Relaxed surfaces of CaZnSi (P-6m2)

Miller indices refer to the conventional cell with roughly a = 4.2 Å, c = 4.0 Å. A slab's termination, or an adsorbate's site, needn't be the most stable one. Unless it was free, the lattice is the bulk crystal's, which may come from another functional.

A (0001) slab (4 Ca, 4 Si and 4 Zn atoms), relaxed in RPBE:
12
Lattice="4.2045 0 0 0 7.2824 0 0 0 23.8406" pbc="T T F"
Ca 0 7.136 7.972
Si 2.102 1.252 9.388
Zn 0 2.515 9.522
Zn 2.102 6.063 9.854
Si 0 4.884 9.983
Ca 2.102 3.638 11.865
Ca 0 7.279 11.976
Si 2.102 1.243 13.857
Zn 0 2.422 13.987
Zn 2.102 6.157 14.319
Si 0 4.893 14.452
Ca 2.102 3.495 15.868

A (0001) slab with H added as an adsorbate (8 Ca, 1 H, 8 Si and 8 Zn atoms), relaxed in RPBE with the first 14 atoms held:
25
Lattice="4.2045 7.2824 0 -4.2045 7.2824 0 0 0 23.8406" pbc="T T F"
Ca 0 7.136 6.722
Ca 0 14.419 6.722
Si -2.102 8.534 8.138
Si 2.102 8.534 8.138
Zn 0 2.515 8.272
Zn 0 9.798 8.272
Zn -2.102 6.063 8.604
Zn 2.102 6.063 8.604
Si 0 4.884 8.733
Si 0 12.166 8.733
Ca -2.102 10.92 10.615
Ca 2.102 10.92 10.615
Ca 0 7.279 10.726
Ca 0 14.561 10.726
Zn 0 2.42 12.621
Si -2.101 8.523 12.633
Si 2.101 8.523 12.633
Si 0 4.871 12.826
Zn 0 9.735 12.891
Zn -2.114 6.13 13.08
Zn 2.114 6.13 13.08
Si 0 12.139 13.414
Ca -1.827 3.489 14.826
Ca 1.827 3.489 14.826
H 0 3.278 16.095

A (0001) slab with H added as an adsorbate (8 Ca, 1 H, 8 Si and 8 Zn atoms), relaxed in RPBE with the first 14 atoms held:
25
Lattice="4.2045 7.2824 0 -4.2045 7.2824 0 0 0 23.8406" pbc="T T F"
Ca 0 7.136 6.722
Ca 0 14.419 6.722
Si -2.102 8.534 8.138
Si 2.102 8.534 8.138
Zn 0 2.515 8.272
Zn 0 9.798 8.272
Zn -2.102 6.063 8.604
Zn 2.102 6.063 8.604
Si 0 4.884 8.733
Si 0 12.166 8.733
Ca -2.102 10.92 10.615
Ca 2.102 10.92 10.615
Ca 0 7.279 10.726
Ca 0 14.561 10.726
Si -2.101 8.527 12.627
Si 2.101 8.527 12.627
Zn 0 2.399 12.745
Zn 0 9.658 12.758
Zn -2.049 6.158 13.021
Zn 2.049 6.158 13.021
Si 0 4.873 13.204
Si 0 12.2 13.177
Ca -2.108 10.754 14.628
Ca 2.108 10.754 14.628
H 0 12.037 14.78

A (0001) slab (8 Ca, 8 Si and 8 Zn atoms), relaxed in RPBE with the first 14 atoms held:
24
Lattice="4.2045 7.2824 0 -4.2045 7.2824 0 0 0 23.8406" pbc="T T F"
Ca 0 7.136 6.722
Ca 0 14.419 6.722
Si -2.102 8.534 8.138
Si 2.102 8.534 8.138
Zn 0 2.515 8.272
Zn 0 9.798 8.272
Zn -2.102 6.063 8.604
Zn 2.102 6.063 8.604
Si 0 4.884 8.733
Si 0 12.166 8.733
Ca -2.102 10.92 10.615
Ca 2.102 10.92 10.615
Ca 0 7.279 10.726
Ca 0 14.561 10.726
Si -2.102 8.524 12.606
Si 2.102 8.524 12.606
Zn 0 2.421 12.739
Zn 0 9.709 12.742
Zn -2.101 6.156 13.07
Zn 2.101 6.156 13.07
Si 0 4.891 13.2
Si 0 12.179 13.218
Ca -2.104 10.778 14.62
Ca 2.104 10.778 14.62

A (0001) slab (8 Ca, 8 Si and 8 Zn atoms), relaxed in r2SCAN:
24
Lattice="4.1283 0 0 0 7.1504 0 0 0 32.4104" pbc="T T F"
Ca 0 7.038 7.993
Si 2.064 1.232 9.491
Zn 0 2.457 9.572
Zn 2.064 5.934 9.818
Si 0 4.784 9.877
Ca 0 0.02 11.903
Ca 2.064 3.563 11.861
Si 2.064 1.193 13.969
Zn 0 2.388 14.039
Zn 2.064 5.953 14.047
Si 0 4.765 14.091
Ca 0 0.001 16.208
Ca 2.064 3.576 16.202
Si 2.064 1.19 18.32
Zn 0 2.378 18.363
Si 0 4.768 18.441
Zn 2.064 5.963 18.372
Ca 2.064 3.596 20.507
Ca 0 7.139 20.55
Si 2.064 1.209 22.534
Zn 0 2.359 22.593
Zn 2.064 6.033 22.838
Si 0 4.807 22.92
Ca 2.064 3.462 24.417

A (0001) slab (4 Ca, 4 Si and 4 Zn atoms), relaxed in r2SCAN with the first 6 atoms held:
12
Lattice="4.1283 0 0 -2.0642 3.5752 0 0 0 30.2366" pbc="T T F"
Ca 0 0 11.858
Si 2.064 1.192 14.031
Zn 0 2.383 14.031
Ca 0 0 16.205
Si 2.064 1.192 18.379
Zn 0 2.383 18.379
Ca 0 0 7.776
Si 2.064 1.192 9.625
Zn 0 2.383 9.737
Ca 0 0 20.589
Si 2.064 1.192 22.547
Zn 0 2.383 22.719

A (10-12) slab (9 Ca, 9 Si and 9 Zn atoms), relaxed in r2SCAN with the first 13 atoms held:
27
Lattice="4.1283 0 0 0 8.3684 0 0 0 31.1176" pbc="T T F"
Zn 0 5.425 11.844
Si 2.064 4.406 12.463
Ca 2.064 7.572 13.082
Zn 2.064 2.37 13.701
Si 0 1.351 14.321
Ca 0 4.517 14.94
Zn 0 7.683 15.559
Si 2.064 6.665 16.178
Ca 2.064 1.462 16.797
Zn 2.064 4.628 17.416
Si 0 3.61 18.035
Ca 0 6.776 18.654
Zn 0 1.574 19.274
Ca 0 0.251 7.773
Zn 0 3.344 8.393
Si 2.064 2.199 8.5
Ca 2.064 5.365 9.514
Zn 2.064 0.188 9.975
Si 0 7.515 10.587
Ca 0 2.293 11.269
Ca 2.064 3.835 20.234
Si 2.064 0.644 20.267
Zn 2.064 6.672 21.106
Si 0 5.597 21.622
Si 2.064 1.952 22.438
Zn 0 3.253 22.35
Ca 0 0.005 22.605

A (10-13) slab (10 Ca, 10 Si and 10 Zn atoms), relaxed in r2SCAN with the first 10 atoms held:
30
Lattice="4.1283 0 0 2.0642 11.5733 0 0 0 28.6744" pbc="T T F"
Zn 4.128 4.659 12.658
Ca 4.128 9.893 12.882
Si 2.064 3.554 13.106
Zn 2.064 1.345 14.001
Ca 2.064 6.58 14.225
Si 4.128 0.241 14.449
Zn 2.064 9.605 15.345
Ca 4.128 3.266 15.568
Si 4.128 8.501 15.792
Zn 4.128 6.292 16.688
Ca 4.128 0.227 7.769
Si 2.064 2.043 8.861
Zn 4.128 3.156 8.968
Ca 4.128 8.473 9.112
Zn 4.128 11.435 9.998
Ca 2.064 4.979 10.358
Si 2.064 10.266 10.388
Zn 2.064 8.023 11.339
Ca 4.128 1.668 11.61
Si 4.128 6.892 11.707
Ca 4.128 11.509 16.892
Si 2.064 5.255 17.507
Zn 2.064 2.824 17.963
Ca 2.064 8.445 18.048
Si 4.128 1.708 18.31
Zn 2.064 11.143 19.422
Si 4.128 9.939 19.654
Ca 4.128 4.243 19.774
Si 2.064 6.19 19.851
Zn 4.128 7.509 20

A (11-23) slab (20 Ca, 20 Si and 20 Zn atoms), relaxed in r2SCAN with the first 22 atoms held:
60
Lattice="8.3684 0 0 2.2587 12.9301 0 0 0 26.8807" pbc="T T F"
Si 5.425 1.245 11.661
Zn 4.406 3.4 11.661
Si 2.37 7.71 11.661
Zn 9.72 9.865 11.661
Ca 7.572 3.578 12.254
Ca 4.517 10.043 12.254
Si 2.37 3.756 12.847
Zn 1.351 5.911 12.847
Si 7.683 10.221 12.847
Zn 6.665 12.376 12.847
Ca 4.517 6.089 13.44
Ca 9.831 12.554 13.44
Zn 1.351 1.957 14.033
Si 7.683 6.267 14.033
Zn 6.665 8.422 14.033
Si 4.628 12.732 14.033
Ca 4.517 2.135 14.626
Ca 9.831 8.6 14.626
Si 7.683 2.312 15.219
Zn 6.665 4.467 15.219
Si 4.628 8.777 15.219
Zn 3.61 10.932 15.219
Ca 0.276 0.15 7.691
Si 3.408 0.257 8.055
Si 8.876 6.678 8.219
Zn 7.161 8.197 8.202
Zn 2.186 2.197 8.341
Ca 2.394 8.848 8.832
Ca 5.351 2.507 8.861
Si 8.415 2.765 9.161
Zn 7.452 5.016 9.161
Zn 4.462 11.393 9.202
Si 5.412 9.234 9.333
Ca 2.256 5.044 9.94
Ca 7.496 11.507 9.911
Si 2.242 11.599 10.231
Si 5.397 5.18 10.419
Zn 7.48 0.906 10.454
Zn 4.464 7.359 10.487
Ca 7.572 7.527 11.138
Ca 2.276 1.064 11.151
Ca 1.46 4.619 15.736
Ca 6.778 11.117 15.741
Zn 6.638 0.48 16.405
Zn 3.564 6.972 16.412
Si 9.99 11.31 16.487
Si 4.736 4.873 16.613
Ca 6.794 7.197 16.927
Ca 1.471 0.745 16.978
Si 4.585 0.923 17.556
Zn 3.521 3.03 17.662
Si 1.545 7.445 17.723
Zn 8.777 9.618 17.743
Ca 6.831 3.03 18.048
Ca 3.667 9.639 18.026
Zn 9.004 5.423 18.531
Si 6.56 9.555 18.666
Zn 6.513 11.849 18.698
Si 1.39 3.262 18.811
Ca 3.443 5.604 19.171
